Relaxed structures from a DFT study of these cases:
- an O vacancy with added 2 H near the interface of amorphous Al2O3 on amorphous InGaZn4O7
- an O vacancy near the interface of amorphous Al2O3 on amorphous InGaZn4O7

They can include metastable forms and reference structures, such as a clean host or a free molecule. Learned potentials proposed many of the starting structures, and made any amorphous part.

A periodic cell (Al52Ga11H2In11O154Zn44, charge +3, net moment 1 μB), relaxed in HSE06:
274
Lattice="11 0 0 0 11 0 0 0 25.5228" pbc="T T T"
Al 3.582 1.382 0.075
Zn 3.628 4.365 0.097
Zn 2.447 6.857 0.094
Zn 5.114 8.614 0.141
O 2.151 0.347 0.203
O 5.599 4.008 0.192
Zn 0.617 1.476 0.288
Ga 6.606 0.461 0.426
Al 10.676 4.687 0.389
O 8.765 7.836 0.361
O 6.937 9.66 0.351
In 7.48 5.797 0.696
Zn 10.679 7.886 0.695
O 3.221 8.774 0.722
O 5.963 7.294 1.323
Zn 8.621 2.202 1.385
O 3.022 5.646 1.426
O 4.007 1.889 1.715
O 10.431 1.545 1.873
O 6.861 1.253 2.056
O 7.822 3.844 2.085
In 7.703 8.44 2.141
In 5.777 3.161 2.235
O 10.835 4.556 2.185
Zn 4.497 6.551 2.349
O 0.868 7.626 2.275
Zn 1.402 5.749 2.548
O 8.274 6.478 2.608
Zn 2.448 8.868 2.563
Zn 10.729 10.847 2.74
Ga 3.07 0.956 3.028
O 9.538 9.316 2.982
O 1.703 10.64 3.061
Zn 0.33 2.82 3.152
O 4.922 4.876 3.257
In 8.922 4.785 3.627
O 3.827 7.901 3.641
Zn 10.569 7.772 3.722
O 6.992 9.65 3.657
Zn 6.287 0.625 3.826
O 2.172 2.433 3.779
O 4.382 10.976 3.847
O 5.521 2.501 4.297
O 1.97 5.463 4.446
Zn 5.319 8.925 4.428
In 3.455 3.879 4.528
Ga 8.688 10.03 4.625
O 10.224 3.354 4.744
O 10.313 0.145 4.761
Zn 5.823 5.693 4.771
O 9.945 6.288 4.984
O 0.962 8.387 5.03
Zn 1.107 10.339 5.048
Zn 2.64 7.296 5.091
O 7.599 4.938 5.321
O 7.71 0.478 5.413
O 6.396 7.341 5.512
Zn 4.231 0.383 5.734
In 0.402 4.846 5.734
Zn 9.595 1.642 5.817
O 8.962 8.627 5.791
Ga 8.163 6.835 5.875
O 4.63 4.628 6.031
In 6.333 3.186 6.106
O 5.147 9.7 6.2
O 2.377 0.151 6.256
O 1.774 3.564 6.687
In 10.743 7.949 6.704
O 3.264 7.698 6.877
Zn 6.643 10.777 6.933
O 5.342 1.422 6.98
Zn 1.549 1.648 7.035
O 8.08 2.255 7.008
Zn 5.309 8.049 7.162
O 0.555 6.125 7.462
Zn 2.728 9.538 7.482
O 10.695 1.469 7.589
O 8.768 6.892 7.716
O 0.761 9.319 7.773
Zn 4.712 5.085 7.921
O 6.314 3.993 8.104
Zn 2.324 6.787 8.268
Zn 4.24 1.147 8.545
Ga 2.009 3.834 8.51
O 5.63 6.711 8.489
O 6.866 9.693 8.502
Zn 0.011 10.822 8.637
Zn 9.943 2.802 8.739
Zn 7.008 2.366 8.833
Zn 7.346 5.602 8.764
O 2.596 2.123 8.893
O 3.867 10.262 8.913
Zn 10.239 5.692 8.981
O 3.158 5.109 9.101
In 8.389 8.487 9.139
O 8.815 4.36 9.236
O 0.464 3.973 9.477
O 9.539 10.109 9.8
O 5.679 1.391 9.904
O 2.344 7.685 9.933
O 8.612 1.98 10.063
Zn 5.718 10.219 10.06
O 1.249 0.015 10.206
O 10.336 7.11 10.321
Zn 5.518 7.259 10.342
O 7.517 7.055 10.358
In 2.876 9.581 10.654
Ga 8.573 0.338 10.884
In 2.219 1.705 10.978
Ga 8.431 3.617 11.081
Ga 1.001 7.248 11.068
Zn 3.438 5.104 11.182
O 4.777 8.817 11.227
O 6.612 3.83 11.256
Ga 5.41 2.419 11.384
Zn 0.461 4.321 11.44
Zn 10.954 10.189 11.375
O 7.106 10.486 11.427
O 3.725 3.174 11.551
Zn 8.854 6.897 11.745
O 3.47 0.264 11.842
O 9.635 4.83 11.755
O 4.907 6.127 11.889
O 1.677 5.763 12.05
O 1.015 8.785 12.049
O 0.744 2.557 12.196
O 9.761 0.335 12.301
Zn 6.397 5.222 12.663
O 8.429 2.564 12.868
Zn 4.677 7.796 12.95
O 5.626 1.598 13.129
Zn 7.514 9.693 13.069
Ga 10.167 1.964 13.186
O 8.9 8.355 13.184
Al 4.135 0.512 13.426
O 7.967 6.026 13.456
Zn 10.749 8.54 13.616
Zn 9.688 5.231 13.697
O 2.96 7.559 13.893
Zn 4.271 3.235 14.033
Al 1.945 6.089 13.996
Ga 7.087 2.433 14.106
Zn 1.572 2.662 14.149
O 6.27 8.274 14.099
O 6.145 4.056 14.249
O 2.736 4.463 14.213
O 0.153 6.651 14.175
O 3.179 1.616 14.316
O 10.502 3.696 14.344
O 4.193 9.978 14.368
O 0.115 1.308 14.576
Al 7.786 7.35 14.632
O 1.023 9.607 14.63
Al 2.671 9.007 14.82
O 7.057 10.581 14.806
Al 5.716 9.537 15.288
Al 0.31 10.923 15.514
O 7.706 1.902 15.791
O 9.078 7.798 15.835
Al 5.92 4.806 15.933
O 1.77 6.033 15.917
O 6.843 6.412 15.911
Al 0.138 6.741 16.014
Al 8.068 0.205 16.059
O 4.641 3.315 16.089
Al 10.715 3.762 16.061
Al 2.908 4.535 16.08
O 4.356 5.769 16.129
O 9.686 10.479 16.095
O 1.45 3.278 16.211
O 2.83 9.134 16.55
O 10.132 5.396 16.555
O 4.928 0.116 16.859
O 1.311 0.342 16.888
O 7.418 4.254 16.926
O 6.171 8.885 16.901
Al 9.683 8.934 16.996
O 0.286 8.163 17.128
Al 4.819 1.968 17.188
O 9.839 2.856 17.233
Al 3.101 10.809 17.283
Al 1.571 2.004 17.434
Al 6.521 7.232 17.447
Al 7.917 2.63 17.532
Al 8.649 5.366 17.55
Al 3.694 6.241 17.718
O 7.578 0.051 17.754
O 3.227 1.593 17.764
O 3.071 4.598 17.898
Al 1.773 8.649 18.109
Al 5.982 10.281 18.13
O 6.136 2.498 18.237
O 7.896 6.711 18.412
O 5.236 6.584 18.481
O 9.32 9.497 18.637
O 2.571 7.205 18.666
O 2.827 9.962 18.788
O 1.014 2.8 18.863
O 8.717 1.964 19.086
Al 10.17 3.104 19.14
O 9.164 4.607 19.096
Al 8.823 0.205 19.264
H 5.554 0.478 19.337
Al 2.417 3.905 19.352
O 5.272 9.163 19.375
O 0.67 8.822 19.735
Al 5.723 3.23 19.79
O 1.342 5.183 19.922
Al 9.937 8.522 19.948
H 5.818 8.712 20.049
O 3.915 3.197 20.083
O 6.535 4.783 20.082
Al 8.214 5.667 20.211
Al 5.403 6.165 20.215
O 10.54 0.457 20.315
Al 2.332 6.773 20.427
O 9.446 6.975 20.444
Al 3.694 9.833 20.35
O 7.713 10.817 20.591
O 3.795 5.761 20.745
Al 0.85 10.298 20.706
O 2.398 0.082 20.915
O 10.602 3.241 20.941
Al 6.148 0.496 20.994
O 5.85 2.206 21.21
O 6.293 7.235 21.217
O 3.044 8.376 21.197
Al 0.727 4.604 21.477
O 9.429 9.173 21.524
O 4.905 10.395 21.54
Al 10.637 1.665 21.722
Al 4.106 2.76 21.861
O 1.598 6.265 22.02
O 2.31 3.748 22.103
O 8.452 5.654 22.091
Al 8.99 7.422 22.177
Al 8.464 10.527 22.23
O 9.13 1.247 22.489
O 0.692 10.245 22.494
Al 2.211 0.45 22.645
Al 3.343 5.336 22.561
O 3.792 1.332 22.834
O 6.776 0.349 22.927
O 4.737 4.114 22.872
O 0.968 1.759 22.96
Al 6.035 7.304 23.004
Al 3.429 8.323 22.965
O 10.843 4.75 23.081
O 4.273 6.756 23.112
O 7.653 8.112 23.212
O 10.42 7.552 23.28
Al 4.879 10.78 23.315
O 7.581 3.478 23.432
Al 9.004 4.662 23.402
Al 7.803 1.74 23.51
Al 0.816 6.417 23.638
Al 10.708 9.303 23.578
O 3.061 10.11 23.582
O 5.165 8.9 23.712
Al 1.583 3.38 23.825
O 9.123 10.066 23.897
Al 6.074 4.329 23.991
O 2.019 7.914 24.044
O 2.34 5.161 24.144
O 6.573 5.988 24.216
Al 8.083 8.923 24.696
O 2.909 2.775 24.873
O 4.999 0.471 25.048
Al 2.125 9.631 25.09
O 7.959 1.456 25.217
O 0.37 3.251 25.199
O 9.077 4.87 25.178
O 0.361 9.471 25.243
O 0.432 6.217 25.449

A periodic cell (Al52Ga11H2In11O154Zn44, charge +1, net moment 1 μB), relaxed in HSE06:
274
Lattice="11 0 0 0 11 0 0 0 25.5228" pbc="T T T"
Al 3.611 1.359 0.011
Zn 3.562 4.399 0.04
Zn 0.56 1.37 0.196
O 5.517 3.921 0.166
O 8.564 7.781 0.163
Al 10.688 4.587 0.32
Zn 5.089 8.633 0.311
Zn 2.236 6.994 0.368
Ga 6.601 0.493 0.486
Zn 10.513 7.901 0.48
O 6.965 9.722 0.531
In 7.559 5.825 0.66
O 3.209 8.866 0.752
Zn 8.601 2.271 1.405
O 2.996 5.625 1.418
O 5.992 7.215 1.38
O 3.964 1.854 1.668
O 10.428 1.557 1.814
O 6.846 1.344 2.089
O 7.777 3.951 2.059
O 10.88 4.471 2.101
O 0.882 7.607 2.109
In 7.736 8.449 2.09
In 5.728 3.2 2.261
Zn 4.47 6.527 2.371
O 8.597 6.559 2.517
Zn 1.369 5.694 2.571
Zn 2.398 8.908 2.601
Zn 10.707 10.889 2.76
O 9.545 9.34 2.925
Ga 3.068 0.972 3.038
O 1.684 10.69 3.027
Zn 0.333 2.794 3.157
O 4.876 4.879 3.301
In 8.939 4.821 3.626
Zn 10.528 7.72 3.573
O 3.805 7.919 3.619
O 6.967 9.586 3.613
O 2.187 2.453 3.784
O 4.396 0.021 3.851
Zn 6.304 0.649 3.86
O 5.558 2.549 4.354
O 1.969 5.466 4.446
Zn 5.314 8.928 4.437
In 3.449 3.86 4.636
Ga 8.645 10.004 4.574
O 10.216 3.402 4.684
O 10.279 0.157 4.757
Zn 5.776 5.702 4.828
O 0.942 8.398 4.895
O 9.974 6.311 4.99
Zn 2.623 7.315 5.082
Zn 1.052 10.352 5.1
O 7.68 0.417 5.346
O 7.599 5.012 5.287
O 6.357 7.361 5.544
Zn 4.247 0.435 5.745
In 0.393 4.833 5.731
O 8.94 8.624 5.758
Zn 9.42 1.524 5.936
Ga 8.135 6.862 5.894
O 4.653 4.635 6.086
O 2.387 0.19 6.221
In 6.451 3.21 6.189
O 5.122 9.73 6.194
In 10.748 7.949 6.612
O 1.803 3.571 6.675
O 3.248 7.723 6.86
Zn 6.647 10.808 6.915
O 5.368 1.449 7.014
Zn 1.516 1.649 7.039
O 8.189 2.437 7.154
Zn 5.304 8.113 7.213
O 0.565 6.152 7.417
Zn 2.732 9.573 7.483
O 10.7 1.448 7.607
O 0.741 9.391 7.626
O 8.75 6.919 7.72
Zn 4.699 5.117 7.974
O 6.269 4.039 8.199
Zn 2.32 6.793 8.255
Ga 1.982 3.826 8.526
O 5.623 6.761 8.531
O 6.803 9.697 8.482
Zn 4.247 1.171 8.578
Zn 9.71 2.848 8.551
Zn 0.041 10.827 8.678
Zn 7.008 2.36 8.814
Zn 7.331 5.632 8.82
O 2.57 2.112 8.902
O 3.843 10.292 8.927
Zn 10.274 5.713 8.962
O 3.128 5.113 9.114
In 8.347 8.525 9.125
O 8.805 4.468 9.345
O 0.416 3.996 9.439
O 9.518 10.123 9.757
O 5.69 1.406 9.942
O 2.424 7.705 9.904
O 8.584 2.04 10.101
Zn 5.741 10.258 10.115
O 10.498 7.102 10.289
O 1.193 10.961 10.283
O 7.566 7.104 10.41
Zn 5.553 7.287 10.39
In 2.877 9.608 10.697
Ga 8.595 0.382 10.877
In 2.169 1.684 10.983
Ga 8.443 3.679 11.108
Ga 1.13 7.25 11.088
Zn 3.495 5.1 11.21
O 4.8 8.853 11.253
Ga 5.413 2.462 11.407
O 6.626 3.872 11.389
Zn 0.429 4.386 11.395
Zn 10.81 9.965 11.415
O 7.179 10.445 11.438
O 3.715 3.175 11.521
Zn 9.016 6.951 11.716
O 3.491 0.306 11.854
O 9.62 4.925 11.851
O 4.966 6.141 11.934
O 1.737 5.75 12.076
O 1.222 8.802 12.07
O 9.831 0.422 12.232
O 0.766 2.645 12.193
O 9.42 8.635 12.67
Zn 6.472 5.288 12.783
O 8.497 2.647 12.913
Zn 4.759 7.841 12.97
Zn 7.768 9.57 13.04
O 5.634 1.643 13.164
Ga 10.224 1.982 13.161
Al 4.131 0.532 13.447
O 7.997 6.21 13.63
Zn 0.044 8.556 13.695
Zn 9.664 5.255 13.797
O 3.042 7.52 13.895
Al 2.026 6.06 14.022
Ga 7.134 2.441 14.112
Zn 1.609 2.717 14.144
Zn 4.324 3.235 14.115
O 6.345 8.317 14.137
O 0.238 6.654 14.22
O 3.196 1.64 14.343
O 2.766 4.433 14.27
O 10.594 3.736 14.402
O 6.181 4.068 14.372
O 4.262 9.995 14.392
O 0.213 1.285 14.52
O 7.256 10.63 14.637
O 1.284 9.616 14.881
Al 7.568 7.293 14.978
Al 2.904 8.902 14.954
Al 5.838 9.759 15.279
Al 0.408 10.968 15.55
O 7.844 1.911 15.752
O 9.03 7.829 15.822
Al 8.212 0.216 15.951
O 1.819 5.995 15.993
Al 0.172 6.657 16.028
O 9.784 10.412 15.984
Al 10.777 3.747 16.124
Al 5.909 4.77 16.084
O 4.379 5.713 16.071
O 4.566 3.244 16.215
Al 2.979 4.477 16.18
O 1.53 3.259 16.316
O 6.872 6.357 16.287
O 5.376 0.164 16.635
O 10.073 5.385 16.557
O 3.159 8.401 16.61
O 6.439 8.919 16.724
O 7.396 4.132 16.993
Al 9.704 8.935 16.969
O 0.938 0.629 17.097
Al 4.861 1.781 17.145
O 0.274 8.113 17.052
O 9.904 2.816 17.266
Al 3.539 6.538 17.448
Al 7.977 2.519 17.54
Al 8.502 5.404 17.503
Al 1.729 2.108 17.64
O 7.847 0.086 17.698
Al 6.471 7.516 17.849
Al 1.826 8.597 17.777
O 3.337 1.42 18.028
O 3.079 4.772 17.977
Al 6.236 10.28 17.993
O 6.168 2.351 18.224
O 5.025 6.7 18.492
O 1.659 10.204 18.515
O 7.822 6.642 18.59
O 2.425 7.251 18.655
O 9.498 9.442 18.667
O 1.124 2.977 19.007
H 4.082 9.763 18.961
Al 3.148 0.031 19.112
O 8.775 1.95 19.128
Al 10.19 3.115 19.113
O 9.159 4.596 19.051
O 6.173 8.912 19.127
Al 8.981 0.188 19.247
H 5.624 0.325 19.319
Al 2.543 4.27 19.566
Al 5.75 3.157 19.713
O 6.446 4.758 20.037
Al 9.974 8.456 20.034
O 3.967 3.164 20.106
O 1.127 5.365 20.063
Al 8.198 5.623 20.145
Al 5.191 6.004 20.111
O 0.718 8.446 20.142
O 10.614 0.351 20.293
Al 2.029 7.004 20.361
O 9.401 6.937 20.488
Al 4.992 8.739 20.471
Al 0.963 10.168 20.515
O 3.568 5.613 20.643
O 7.857 10.834 20.577
O 2.416 0.202 20.699
Al 6.267 0.425 20.969
O 10.49 3.121 20.95
O 3.294 8.331 20.989
O 5.937 2.136 21.138
O 5.82 7.259 21.181
Al 0.544 4.451 21.42
O 5.225 10.119 21.529
O 9.533 9.165 21.614
Al 10.712 1.537 21.685
Al 4.287 2.661 21.823
O 2.161 3.828 22.008
O 8.336 5.561 22.02
O 1.819 6.654 22.151
Al 9.036 7.298 22.195
Al 8.491 10.503 22.222
O 0.875 10.114 22.393
Al 2.337 0.312 22.517
Al 3.272 5.353 22.518
O 9.248 1.172 22.566
O 3.92 1.169 22.683
O 1.1 1.655 22.844
O 4.703 4.1 22.815
Al 2.983 8.069 22.751
O 6.841 0.353 22.896
O 10.758 4.865 22.963
O 7.641 7.947 23.003
Al 5.969 7.251 23.05
O 4.209 6.828 23.168
Al 8.93 4.613 23.345
O 10.427 7.507 23.295
Al 5.025 10.583 23.314
O 7.536 3.401 23.405
Al 10.619 9.3 23.434
O 3.23 9.869 23.443
Al 7.88 1.685 23.545
Al 1.656 3.286 23.738
Al 0.81 6.371 23.668
O 8.97 9.962 23.884
Al 6.029 4.252 24.002
O 5.727 8.915 24.005
O 2.268 5.1 24.085
O 6.535 5.91 24.195
O 1.935 7.891 24.216
Al 7.703 8.896 24.537
O 3.021 2.749 24.731
O 5.037 0.447 25.003
Al 2.113 9.591 24.999
O 0.387 3.171 25.05
O 9.069 4.753 25.122
O 0.295 9.536 25.122
O 7.979 1.455 25.255
O 0.345 6.163 25.431
O 2.163 0.341 25.474

A periodic cell (Al52Ga11In11O155Zn44), relaxed in r2SCAN:
273
Lattice="11 0 0 0 11 0 0 0 25.5228" pbc="T T T"
Zn 3.567 4.4 0.024
O 0.207 9.425 0.029
Zn 0.62 1.437 0.153
O 5.544 3.927 0.167
O 8.502 7.679 0.165
Al 10.661 4.522 0.361
Zn 2.216 7.013 0.443
Zn 5.038 8.597 0.383
Ga 6.626 0.449 0.516
O 6.968 9.68 0.609
In 7.503 5.725 0.674
Zn 10.414 7.652 0.654
O 3.162 8.87 0.733
Zn 8.637 2.184 1.447
O 2.979 5.574 1.421
O 5.969 7.151 1.415
O 3.953 1.829 1.65
O 10.444 1.383 1.737
Zn 10.863 10.411 1.889
O 6.855 1.296 2.126
O 7.782 3.868 2.068
O 10.851 4.321 2.136
In 7.733 8.366 2.127
O 0.908 7.476 2.19
In 5.717 3.139 2.271
Zn 4.451 6.448 2.39
O 8.649 6.48 2.484
Zn 1.357 5.543 2.593
Zn 2.451 8.832 2.604
O 9.602 9.281 2.852
O 1.654 10.609 2.873
Ga 3.054 0.896 2.986
Zn 0.247 2.493 3.225
O 4.874 4.812 3.314
In 8.98 4.741 3.616
Zn 10.559 7.69 3.641
O 3.833 7.859 3.629
O 7.008 9.558 3.627
O 2.152 2.329 3.794
O 4.369 10.924 3.803
Zn 6.285 0.567 3.865
O 5.475 2.464 4.365
Zn 5.353 8.866 4.432
O 1.993 5.402 4.455
Ga 8.749 10.063 4.503
O 10.217 3.298 4.722
In 3.44 3.749 4.669
O 10.274 0.201 4.774
Zn 5.77 5.674 4.824
O 0.98 8.402 4.916
Zn 1.013 10.396 4.855
O 9.992 6.241 4.979
Zn 2.63 7.258 5.083
O 7.671 0.41 5.322
O 7.599 4.962 5.261
O 6.381 7.328 5.533
O 9.005 8.596 5.638
Zn 4.236 0.399 5.704
In 0.406 4.773 5.736
Zn 9.441 1.525 5.936
Ga 8.174 6.841 5.851
O 2.355 0.105 6.128
O 4.665 4.604 6.086
In 6.457 3.171 6.17
O 5.126 9.702 6.169
O 1.855 3.498 6.636
In 10.774 7.968 6.635
O 3.282 7.68 6.848
Zn 6.672 10.772 6.878
O 5.365 1.404 6.984
Zn 1.531 1.568 6.989
O 8.21 2.413 7.157
Zn 5.335 8.113 7.228
O 0.601 6.124 7.403
Zn 2.735 9.538 7.411
O 10.734 1.438 7.625
O 8.793 6.923 7.681
O 0.794 9.284 7.791
Zn 4.71 5.09 7.962
O 6.281 4.009 8.196
Zn 2.34 6.775 8.251
O 6.8 9.639 8.437
Zn 9.745 2.846 8.544
Ga 2.012 3.776 8.495
O 5.644 6.731 8.515
Zn 4.264 1.129 8.552
Zn 0.075 10.821 8.674
Zn 7.033 2.327 8.793
Zn 7.339 5.607 8.811
O 2.592 2.063 8.877
Zn 10.299 5.708 8.927
O 3.857 10.246 8.877
O 3.143 5.076 9.101
In 8.381 8.503 9.128
O 8.833 4.47 9.318
O 0.438 3.974 9.403
O 9.529 10.13 9.733
O 5.713 1.382 9.913
O 2.483 7.629 9.928
O 8.604 2.04 10.086
Zn 5.742 10.224 10.076
O 10.489 7.114 10.252
O 1.2 10.957 10.291
O 7.573 7.07 10.402
Zn 5.558 7.265 10.371
In 2.881 9.585 10.662
Ga 8.586 0.372 10.847
In 2.189 1.686 10.977
Ga 8.462 3.682 11.093
Ga 1.122 7.24 11.068
Zn 3.495 5.116 11.182
O 4.816 8.834 11.229
O 6.641 3.894 11.34
Ga 5.441 2.468 11.367
Zn 0.444 4.381 11.359
Zn 10.815 9.97 11.413
O 7.181 10.401 11.395
O 3.741 3.188 11.51
Zn 9.022 6.946 11.715
O 3.545 0.3 11.787
O 9.641 4.933 11.829
O 4.979 6.127 11.926
O 1.224 8.796 12.045
O 1.73 5.74 12.062
O 9.803 0.403 12.217
O 0.756 2.648 12.159
O 9.429 8.629 12.665
Zn 6.507 5.297 12.762
O 8.498 2.65 12.893
Zn 4.783 7.833 12.955
Zn 7.775 9.573 13.027
O 5.668 1.635 13.12
Ga 10.22 1.971 13.13
Al 4.161 0.533 13.393
O 8.036 6.224 13.615
Zn 0.053 8.59 13.695
Zn 9.705 5.282 13.779
O 3.046 7.521 13.844
Zn 4.338 3.258 14.03
Al 2.039 6.061 14.007
Ga 7.147 2.42 14.106
Zn 1.601 2.699 14.135
O 6.371 8.309 14.109
O 2.76 4.423 14.239
O 0.261 6.678 14.234
O 3.215 1.655 14.265
O 6.218 4.07 14.331
O 4.27 9.987 14.311
O 0.226 1.264 14.447
O 10.588 3.751 14.392
O 7.238 10.628 14.615
O 1.285 9.64 14.85
Al 2.904 8.918 14.892
Al 7.612 7.31 14.972
Al 5.813 9.747 15.251
Al 0.403 0.012 15.579
O 7.825 1.882 15.77
O 9.071 7.83 15.871
Al 8.161 0.172 15.979
Al 5.931 4.771 16.047
O 4.386 5.681 16.017
O 1.865 6.009 15.999
O 9.751 10.419 15.974
O 4.609 3.234 16.141
Al 10.791 3.784 16.114
Al 2.999 4.422 16.148
Al 0.229 6.71 16.056
O 6.873 6.368 16.247
O 1.524 3.258 16.276
O 3.267 8.398 16.528
O 5.338 0.151 16.567
O 10.133 5.43 16.593
O 6.385 8.894 16.702
O 7.421 4.16 16.982
Al 9.773 8.966 16.993
O 0.892 0.565 17.105
Al 4.862 1.782 17.098
O 0.384 8.205 17.06
O 9.873 2.883 17.249
Al 3.542 6.467 17.41
Al 7.989 2.547 17.514
Al 8.555 5.405 17.526
Al 1.649 2.017 17.556
Al 2.012 8.654 17.731
O 7.764 10.982 17.731
Al 6.443 7.46 17.798
O 3.32 1.546 17.968
O 3.095 4.714 17.951
Al 6.098 10.239 17.98
O 6.196 2.326 18.193
O 5.052 6.547 18.436
O 7.815 6.634 18.591
O 2.458 7.235 18.612
O 9.569 9.457 18.708
O 2.32 10.078 18.694
O 1.113 2.938 18.963
O 8.805 1.901 19.091
Al 10.206 3.101 19.099
O 9.189 4.606 19.087
O 6 8.816 19.077
Al 8.927 0.141 19.228
Al 3.416 0.362 19.287
O 5.155 0.142 19.364
Al 2.532 4.196 19.528
Al 5.779 3.073 19.717
O 6.48 4.672 20.043
O 1.14 5.353 20.036
O 3.97 3.057 20.124
Al 5.218 5.904 20.071
Al 1.186 10.247 20.078
Al 8.221 5.661 20.159
O 0.795 8.529 20.197
Al 10.056 8.557 20.15
O 10.727 0.286 20.298
Al 2.068 6.997 20.33
O 9.412 7.024 20.506
O 3.587 5.559 20.619
Al 5.073 8.613 20.57
O 7.823 10.775 20.586
O 2.437 0.255 20.822
Al 6.178 0.318 20.924
O 10.497 3.089 20.943
O 3.357 8.293 20.974
O 5.969 2.056 21.157
O 5.887 7.123 21.18
Al 0.537 4.445 21.398
Al 10.738 1.499 21.678
O 9.611 9.21 21.744
O 5.351 9.941 21.662
Al 4.333 2.591 21.854
O 2.154 3.833 21.985
O 8.371 5.578 22.022
O 1.822 6.668 22.138
Al 9.064 7.317 22.235
Al 8.457 10.463 22.285
Al 3.281 5.331 22.491
Al 2.327 0.278 22.649
O 9.26 1.124 22.56
O 3.957 1.115 22.744
O 1.107 1.673 22.842
O 4.714 4.061 22.807
Al 2.99 8.051 22.765
O 10.766 4.874 22.948
O 6.856 0.308 22.968
O 7.638 7.983 22.977
Al 5.993 7.202 23.065
O 0.98 10.11 23.129
O 4.221 6.803 23.155
Al 8.943 4.602 23.343
O 7.555 3.375 23.378
O 10.4 7.492 23.419
Al 5.084 10.496 23.384
O 3.351 9.775 23.458
Al 7.897 1.659 23.556
Al 1.669 3.29 23.71
Al 0.821 6.355 23.696
Al 10.549 9.28 23.701
Al 6.045 4.213 23.982
O 8.923 9.956 24.015
O 2.283 5.088 24.065
O 5.767 8.819 24.114
O 6.568 5.866 24.165
O 1.898 7.85 24.251
Al 7.651 8.844 24.592
O 3.033 2.742 24.722
Al 2.009 9.587 24.892
O 5.055 0.391 25.048
O 0.392 3.183 25.015
O 9.063 4.71 25.126
O 7.972 1.456 25.277
O 2.158 0.334 25.396
Al 3.627 1.333 25.507
O 0.361 6.077 25.476
